Relaxed structures: I4/mmm ZrAl3(101) on Im-3m W(110)

2 cells of ZrAl3(101) on 10 of W(110), with [010] along [1-1-5]; the film is strained by +3.5% and −3.3% in the plane and −0.1% along its normal. The learned potential PET-MAD placed the film on the substrate, for up to three pairs of terminations. DFT then relaxed up to 6 Å on each side of the interface, with the rest of the substrate held and the rest of the film rigid, and the same atoms of each slab alone.

The interface (36 Al, 60 W and 12 Zr atoms), relaxed in r2SCAN+rVV10:
108
Lattice="-6.3832 -5.1584 0 7.295 -5.1584 0 0 0 38.4" pbc="T T F"
W -0.911 -9.024 7.328
W 1.825 -9.024 7.328
W -4.559 -6.445 7.328
W -1.823 -6.445 7.328
W 0.913 -6.445 7.328
W 3.648 -6.445 7.328
W -2.735 -3.866 7.328
W 0.001 -3.866 7.328
W 2.737 -3.866 7.328
W -0.911 -1.287 7.328
W -2.734 -7.736 9.479
W 0.001 -7.736 9.479
W 2.737 -7.736 9.479
W -6.382 -5.157 9.479
W -3.646 -5.157 9.479
W -0.911 -5.157 9.479
W 1.825 -5.157 9.479
W 4.561 -5.157 9.479
W -1.823 -2.578 9.479
W 0.913 -2.578 9.479
W 1.824 -9.027 11.707
W -1.824 -6.448 11.707
W 0.912 -6.448 11.707
W 3.647 -6.448 11.707
W -2.736 -3.869 11.707
W 0 -3.869 11.707
W 2.736 -3.869 11.707
W 5.471 -3.869 11.707
W -0.912 -1.29 11.707
W 1.824 -1.29 11.707
W -2.737 -7.735 13.937
W -0.001 -7.744 13.944
W -0.913 -5.151 13.939
W 1.822 -5.165 13.941
W 4.556 -5.164 13.946
W -3.654 -5.149 13.948
W 0.91 -2.571 13.947
W 0.909 -10.313 13.95
W 2.735 -7.739 13.955
W -1.828 -2.574 13.954
W -1.833 -6.428 16.145
W 2.734 -3.885 16.147
W 1.82 -9.028 16.215
W 0.912 -6.456 16.166
W 3.654 -6.452 16.207
W -4.577 -6.412 16.179
W -2.746 -3.861 16.206
W -0.004 -3.864 16.165
W 5.473 -3.888 16.173
W -0.923 -1.28 16.206
W -2.749 -7.704 18.243
W -0.056 -7.807 18.344
W 0.926 -2.574 18.345
W 2.766 -7.707 18.449
W -0.916 -5.152 18.364
W 1.821 -5.18 18.367
W -1.794 -2.56 18.438
W 4.571 -5.164 18.502
W 7.279 -5.159 18.521
W -3.657 -5.127 18.5
Al 0.732 -6.583 20.325
Al 2.987 -3.804 20.276
Al -1.99 -6.569 20.448
Al 0.367 -4.003 20.447
Al 2.087 -8.909 20.727
Al -1.433 -1.162 20.726
Zr -2.385 -3.881 20.928
Zr 1.471 -1.366 20.899
Zr -0.633 -8.812 21.61
Zr 3.003 -6.164 21.66
Al -0.409 -5.793 22.526
Al 2.884 -3.279 22.694
Al -0.19 -2.933 22.82
Al -3.26 -5.599 22.93
Al 0.152 -0.156 23.186
Al -3.044 -2.771 23.347
Al 1.331 -7.697 23.657
Al 4.587 -5.138 23.781
Al -1.568 -7.475 24.325
Al 1.56 -4.913 24.295
Zr -1.463 -4.535 24.82
Zr 1.669 -1.958 24.812
Al -4.34 -4.395 25.27
Al -1.145 -1.812 25.285
Zr 0.11 -9.418 25.718
Zr 3.301 -6.839 25.718
Al 0.277 -6.52 26.218
Al 3.469 -3.941 26.218
Al -2.676 -6.288 26.697
Al 0.516 -3.709 26.697
Al -2.447 -3.444 27.247
Al 0.744 -0.865 27.247
Al 1.935 -8.377 27.741
Al 5.127 -5.798 27.741
Al -1.037 -8.148 28.139
Al 2.155 -5.569 28.139
Zr -0.847 -5.262 28.583
Zr 2.344 -2.683 28.583
Al -3.724 -5.11 29.301
Al -0.532 -2.531 29.301
Zr 0.685 -10.072 29.701
Zr 3.877 -7.493 29.701
Al 0.835 -7.169 30.03
Al 4.027 -4.59 30.03
Al -1.984 -7.077 30.537
Al 1.207 -4.498 30.537
Al -1.755 -4.284 31.152
Al 1.437 -1.705 31.152

The strained slab of I4/mmm ZrAl3(101) alone (36 Al and 12 Zr atoms), relaxed in r2SCAN+rVV10:
48
Lattice="-6.3832 -5.1584 0 7.295 -5.1584 0 0 0 25.6" pbc="T T F"
Al 0.247 -6.523 7.276
Al 3.439 -3.944 7.276
Al -2.321 -6.664 7.673
Al 0.871 -4.085 7.673
Zr -2.025 -3.908 8.142
Zr 1.166 -1.329 8.142
Al 2.358 -8.872 8.447
Al 5.549 -6.293 8.447
Zr -0.527 -8.692 9.01
Zr 2.665 -6.112 9.01
Al -0.368 -5.795 9.718
Al 2.824 -3.216 9.718
Al -3.335 -5.543 10.05
Al -0.144 -2.963 10.05
Al -3.064 -2.736 10.471
Al 0.127 -0.157 10.471
Al 1.304 -7.667 10.967
Al 4.496 -5.088 10.967
Al -1.646 -7.439 11.511
Al 1.546 -4.86 11.511
Zr -1.521 -4.515 12.02
Zr 1.67 -1.936 12.02
Al -4.366 -4.364 12.47
Al -1.174 -1.785 12.47
Zr 0.076 -9.386 12.931
Zr 3.267 -6.807 12.931
Al 0.243 -6.488 13.43
Al 3.435 -3.909 13.43
Al -2.71 -6.256 13.91
Al 0.481 -3.677 13.91
Al -2.482 -3.412 14.46
Al 0.71 -0.833 14.46
Al 1.901 -8.345 14.954
Al 5.093 -5.766 14.954
Al -1.071 -8.116 15.352
Al 2.12 -5.537 15.352
Zr -0.882 -5.23 15.796
Zr 2.31 -2.651 15.796
Al -3.758 -5.078 16.514
Al -0.566 -2.499 16.514
Zr 0.651 -10.04 16.914
Zr 3.842 -7.461 16.914
Al 0.8 -7.137 17.242
Al 3.992 -4.558 17.242
Al -2.019 -7.045 17.75
Al 1.173 -4.466 17.75
Al -1.789 -4.252 18.365
Al 1.402 -1.673 18.365

The interface (36 Al, 60 W and 12 Zr atoms), relaxed in r2SCAN+rVV10:
108
Lattice="-6.3832 -5.1584 0 7.295 -5.1584 0 0 0 38.4" pbc="T T F"
W -0.911 -9.024 7.346
W 1.825 -9.024 7.346
W -4.559 -6.445 7.346
W -1.823 -6.445 7.346
W 0.913 -6.445 7.346
W 3.648 -6.445 7.346
W -2.735 -3.866 7.346
W 0.001 -3.866 7.346
W 2.737 -3.866 7.346
W -0.911 -1.287 7.346
W -2.734 -7.736 9.497
W 0.001 -7.736 9.497
W 2.737 -7.736 9.497
W -6.382 -5.157 9.497
W -3.646 -5.157 9.497
W -0.911 -5.157 9.497
W 1.825 -5.157 9.497
W 4.561 -5.157 9.497
W -1.823 -2.578 9.497
W 0.913 -2.578 9.497
W 1.824 -9.027 11.725
W -1.824 -6.448 11.725
W 0.912 -6.448 11.725
W 3.647 -6.448 11.725
W -2.736 -3.869 11.725
W 0 -3.869 11.725
W 2.736 -3.869 11.725
W 5.471 -3.869 11.725
W -0.912 -1.29 11.725
W 1.824 -1.29 11.725
W 2.735 -7.737 13.945
W -2.731 -7.723 13.976
W -0.003 -7.723 13.974
W -3.639 -5.165 13.978
W -0.906 -5.156 13.967
W 1.827 -5.144 13.962
W 4.564 -5.147 13.957
W -1.818 -2.585 13.958
W 0.92 -2.579 13.973
W 0.003 -0.004 13.957
W 3.67 -6.42 16.131
W -0.92 -9.004 16.214
W 1.823 -9.033 16.152
W -4.538 -6.444 16.243
W 0.895 -6.437 16.191
W -2.716 -3.886 16.195
W 0.021 -3.861 16.209
W 2.73 -3.84 16.216
W -0.886 -1.295 16.175
W -1.821 -6.438 16.262
W 2.702 -7.718 18.189
W 0.016 -0.023 18.327
W 4.569 -5.2 18.354
W 1.851 -5.122 18.396
W -1.733 -2.574 18.36
W -2.769 -7.706 18.523
W -0.037 -7.737 18.528
W -0.87 -5.147 18.489
W -3.57 -5.083 18.561
W 0.922 -2.552 18.559
Al 1.834 -8.961 20.239
Al 3.953 -7.123 20.25
Al 1.177 -6.384 20.569
Al 4.83 -3.895 20.582
Al -1.583 -6.453 20.734
Al -0.94 -0.909 20.685
Al 2.052 -3.813 20.795
Zr -1.121 -3.678 21.214
Zr -4.456 -6.18 21.268
Al -3.973 -3.477 22.294
Zr 0.389 -8.43 22.51
Zr 3.592 -5.779 22.505
Al 3.754 -2.921 22.925
Al 0.532 -5.535 23.009
Al -2.349 -5.378 23.308
Al 0.831 -2.776 23.262
Al -2.011 -2.428 23.806
Al -5.384 -5.162 23.85
Al 2.186 -7.356 24.415
Al 5.392 -4.787 24.402
Al -0.74 -7.141 24.887
Al 2.431 -4.559 24.863
Zr -3.777 -6.856 25.361
Zr -0.59 -4.253 25.36
Al -3.437 -4.115 25.828
Al -0.245 -1.536 25.828
Zr 1 -9.122 26.262
Zr 4.191 -6.543 26.262
Al 1.146 -6.195 26.788
Al 4.337 -3.616 26.788
Al -1.819 -5.963 27.349
Al 1.373 -3.384 27.349
Al -4.728 -5.756 27.81
Al -1.536 -3.177 27.81
Al 2.845 -8.116 28.2
Al 6.037 -5.537 28.2
Al -0.143 -7.836 28.584
Al 3.049 -5.257 28.584
Zr 0.027 -4.938 29.327
Zr 3.219 -2.359 29.327
Al -2.881 -4.77 29.896
Al 0.311 -2.191 29.896
Zr 1.526 -9.752 30.11
Zr 4.718 -7.173 30.11
Al 1.842 -6.996 30.495
Al 5.034 -4.417 30.495
Al -0.698 -7.163 31.072
Al 2.494 -4.584 31.072

The strained slab of I4/mmm ZrAl3(101) alone (36 Al and 12 Zr atoms), relaxed in r2SCAN+rVV10:
48
Lattice="-6.3832 -5.1584 0 7.295 -5.1584 0 0 0 25.6" pbc="T T F"
Al 2.323 -8.365 7.164
Al 4.515 -6.928 7.294
Al 1.148 -6.062 7.816
Al 4.596 -3.896 7.912
Al -1.43 -6.482 8.291
Al 1.943 -3.689 8.385
Zr -1.048 -3.621 8.708
Zr -4.311 -6.044 8.755
Al -0.825 -0.784 9.018
Al -3.876 -3.402 9.491
Zr 0.495 -8.354 9.655
Zr 3.584 -5.796 9.744
Al 3.804 -2.873 10.319
Al 0.607 -5.467 10.357
Al -2.313 -5.268 10.699
Al 0.829 -2.628 10.671
Al -2.006 -2.393 11.146
Al -5.309 -5.023 11.163
Al 5.468 -4.743 11.627
Al 2.237 -7.317 11.686
Al -0.682 -7.098 12.186
Al 2.51 -4.5 12.185
Zr -3.715 -6.774 12.694
Zr -0.523 -4.195 12.698
Al -3.377 -4.045 13.137
Al -0.186 -1.466 13.137
Zr 1.06 -9.052 13.572
Zr 4.251 -6.473 13.572
Al 1.205 -6.124 14.098
Al 4.397 -3.545 14.098
Al -1.759 -5.893 14.658
Al 1.433 -3.314 14.658
Al -4.668 -5.685 15.12
Al -1.476 -3.106 15.12
Al 2.905 -8.046 15.509
Al 6.097 -5.467 15.509
Al -0.083 -7.766 15.893
Al 3.108 -5.187 15.893
Zr -3.105 -7.447 16.637
Zr 0.087 -4.868 16.637
Al -2.821 -4.699 17.206
Al 0.371 -2.12 17.206
Zr 1.586 -9.682 17.42
Zr 4.778 -7.102 17.42
Al 1.902 -6.926 17.805
Al 5.094 -4.347 17.805
Al -0.638 -7.093 18.382
Al 2.554 -4.513 18.382

The interface (36 Al, 60 W and 12 Zr atoms), relaxed in r2SCAN+rVV10:
108
Lattice="-6.3832 -5.1584 0 7.295 -5.1584 0 0 0 38.4" pbc="T T F"
W -0.911 -9.024 7.282
W 1.825 -9.024 7.282
W -4.559 -6.445 7.282
W -1.823 -6.445 7.282
W 0.913 -6.445 7.282
W 3.648 -6.445 7.282
W -2.735 -3.866 7.282
W 0.001 -3.866 7.282
W 2.737 -3.866 7.282
W -0.911 -1.287 7.282
W -2.734 -7.736 9.434
W 0.001 -7.736 9.434
W 2.737 -7.736 9.434
W -6.382 -5.157 9.434
W -3.646 -5.157 9.434
W -0.911 -5.157 9.434
W 1.825 -5.157 9.434
W 4.561 -5.157 9.434
W -1.823 -2.578 9.434
W 0.913 -2.578 9.434
W 1.824 -9.027 11.662
W -1.824 -6.448 11.662
W 0.912 -6.448 11.662
W 3.647 -6.448 11.662
W -2.736 -3.869 11.662
W 0 -3.869 11.662
W 2.736 -3.869 11.662
W 5.471 -3.869 11.662
W -0.912 -1.29 11.662
W 1.824 -1.29 11.662
W -2.731 -7.737 13.899
W -0.002 -7.729 13.898
W 2.738 -7.733 13.906
W -6.383 -5.157 13.896
W -3.646 -5.16 13.903
W -0.914 -5.161 13.911
W 1.825 -5.159 13.902
W 4.561 -5.157 13.898
W -1.827 -2.587 13.892
W 0.91 -2.587 13.895
W -0.926 -9.008 16.138
W 1.815 -8.999 16.118
W 3.649 -6.459 16.142
W -0.003 -3.883 16.133
W 2.747 -3.865 16.127
W -0.92 -1.299 16.099
W 1.841 -1.301 16.108
W -1.816 -6.446 16.164
W 0.909 -6.434 16.163
W -2.737 -3.882 16.165
W -0.004 -0.029 18.205
W -3.708 -5.228 18.311
W 1.872 -5.137 18.334
W 4.603 -5.086 18.343
W -1.823 -2.581 18.342
W 0.936 -2.618 18.305
W -2.747 -7.711 18.446
W -0.028 -7.674 18.426
W 2.716 -7.731 18.408
W -0.884 -5.121 18.499
Al -3.098 -3.963 20.395
Al -0.253 -1.542 20.369
Zr 1.233 -9.075 20.642
Al 1.122 -6.282 20.582
Zr 4.04 -6.425 20.693
Al 4.714 -3.704 20.717
Zr 1.814 -3.522 21.02
Zr -1.649 -6.184 21.226
Al -4.528 -5.801 22.066
Al -1.364 -3.197 22.134
Al 6.093 -5.489 22.536
Al 2.956 -8.09 22.619
Al -0.005 -7.85 22.872
Al 3.149 -5.209 22.939
Al 0.288 -5.052 23.245
Al 3.45 -2.455 23.341
Al -2.672 -4.822 23.938
Al 0.513 -2.232 23.927
Zr 1.549 -9.657 24.448
Zr 4.757 -7.045 24.474
Al 1.884 -6.9 24.918
Al 5.07 -4.308 24.921
Zr -0.954 -6.741 25.304
Zr 2.212 -4.166 25.321
Al -3.987 -6.443 25.861
Al -0.796 -3.863 25.861
Al -3.723 -3.668 26.331
Al -0.532 -1.089 26.331
Al 0.595 -8.542 26.843
Al 3.786 -5.962 26.843
Al 0.837 -5.693 27.348
Al 4.028 -3.114 27.348
Al -2.099 -5.49 27.823
Al 1.093 -2.911 27.823
Zr -5.13 -5.183 28.282
Zr -1.939 -2.604 28.282
Al 2.503 -7.619 28.785
Al 5.694 -5.039 28.785
Zr -0.369 -7.436 29.259
Zr 2.823 -4.857 29.259
Al -3.39 -7.094 29.71
Al -0.198 -4.514 29.71
Al -3.156 -4.344 30.248
Al 0.035 -1.764 30.248
Al 1.202 -9.322 30.828
Al 4.394 -6.743 30.828
Al 1.648 -6.648 31.175
Al 4.84 -4.069 31.175

The strained slab of I4/mmm ZrAl3(101) alone (36 Al and 12 Zr atoms), relaxed in r2SCAN+rVV10:
48
Lattice="-6.3832 -5.1584 0 7.295 -5.1584 0 0 0 24" pbc="T T F"
Al -3.344 -4.101 6.54
Al -0.153 -1.522 6.54
Zr 1.047 -9.031 6.846
Zr 4.238 -6.451 6.846
Al 1.352 -6.242 7.218
Al 4.544 -3.663 7.218
Zr -1.513 -6.071 7.693
Zr 1.679 -3.492 7.693
Al -4.567 -5.78 8.276
Al -1.375 -3.201 8.276
Al 2.933 -8.083 8.765
Al 6.125 -5.504 8.765
Al 0.015 -7.845 9.175
Al 3.206 -5.266 9.175
Al -2.924 -7.59 9.652
Al 0.267 -5.011 9.652
Al -2.686 -4.792 10.168
Al 0.506 -2.212 10.168
Zr 1.561 -9.629 10.718
Zr 4.752 -7.049 10.718
Al 1.899 -6.895 11.182
Al 5.09 -4.316 11.182
Zr -0.96 -6.733 11.584
Zr 2.232 -4.154 11.584
Al -3.989 -6.426 12.133
Al -0.797 -3.846 12.133
Al -3.725 -3.651 12.603
Al -0.533 -1.072 12.603
Al 0.593 -8.524 13.115
Al 3.785 -5.945 13.115
Al 0.835 -5.676 13.62
Al 4.027 -3.097 13.62
Al -2.101 -5.473 14.095
Al 1.091 -2.894 14.095
Zr -5.132 -5.166 14.554
Zr -1.94 -2.587 14.554
Al 2.501 -7.601 15.057
Al 5.693 -5.022 15.057
Zr -0.37 -7.419 15.531
Zr 2.821 -4.84 15.531
Al -3.391 -7.076 15.982
Al -0.2 -4.497 15.982
Al -3.158 -4.327 16.52
Al 0.033 -1.747 16.52
Al 1.201 -9.305 17.1
Al 4.392 -6.726 17.1
Al 1.647 -6.631 17.447
Al 4.838 -4.052 17.447
